Relaxed crystal structures

MgSc3W6N12 (P312), relaxed in r2SCAN:
{"group": "P312", "cell": {"a": 5.058, "c": 10.657}, "sites": [["Sc", "1c", "1/3", "2/3", 0], ["Sc", "1e", "2/3", "1/3", 0], ["Sc", "1d", "1/3", "2/3", 0.5], ["Mg", "1f", "2/3", "1/3", 0.5], ["W", "6l", 0.327, 0, 0.2504], ["N", "6l", 0.6598, 0, 0.1315], ["N", "6l", 0.659, 0.0016, 0.3679]]}

MgScW3N6 (P-31m), relaxed in r2SCAN:
{"group": "P-31m", "cell": {"a": 5.055, "c": 10.627}, "sites": [["Sc", "2c", "1/3", "2/3", 0], ["Mg", "2d", "1/3", "2/3", 0.5], ["W", "6k", 0.3255, 0, 0.2515], ["N", "6k", 0.6594, 0, 0.132], ["N", "6k", 0.6568, 0, 0.3669]]}

MgTiW3N6 (P-31m), relaxed in r2SCAN:
{"group": "P-31m", "cell": {"a": 5.011, "c": 10.435}, "sites": [["Ti", "2c", "1/3", "2/3", 0], ["Mg", "2d", "1/3", "2/3", 0.5], ["W", "6k", 0.3272, 0, 0.2441], ["N", "6k", 0.6584, 0, 0.1192], ["N", "6k", 0.6573, 0, 0.3642]]}

MgTiW3N6 (P-31m), relaxed in HSE06:
{"group": "P-31m", "cell": {"a": 4.989, "c": 10.401}, "sites": [["Mg", "2c", "1/3", "2/3", 0], ["Ti", "2d", "1/3", "2/3", 0.5], ["W", "6k", 0.3276, 0, 0.2566], ["N", "6k", 0.6575, 0, 0.1369], ["N", "6k", 0.6582, 0, 0.3819]]}

MgTiW3N6 (P6322), relaxed in r2SCAN:
{"group": "P6_322", "cell": {"a": 5.004, "c": 10.348}, "sites": [["Ti", "2c", "1/3", "2/3", 0.25], ["Mg", "2d", "1/3", "2/3", 0.75], ["W", "6g", 0.3273, 0, 0], ["N", "12i", 0.6541, 0.9945, 0.124]]}

MgTiW3N6 (P1), relaxed in r2SCAN:
{"group": "P1", "cell": {"a": 4.998, "b": 4.996, "c": 5.503, "alpha": 81.21, "beta": 107.73, "gamma": 120.08}, "sites": [["W", "1a", 0, 0, 0], ["W", "1a", 0.324, 0.6689, -0.0171], ["W", "1a", 0.6555, 0.3291, -0.0161], ["Ti", "1a", 0.5022, 0.6664, 0.509], ["Mg", "1a", 0.8304, 0.3323, 0.4972], ["N", "1a", 0.7293, -0.0086, 0.2347], ["N", "1a", 0.0801, 0.6574, 0.2341], ["N", "1a", 0.4167, 0.3486, 0.234], ["N", "1a", 0.5866, -0.0046, 0.7436], ["N", "1a", 0.2477, 0.3391, 0.7427], ["N", "1a", 0.9021, 0.6646, 0.743]]}
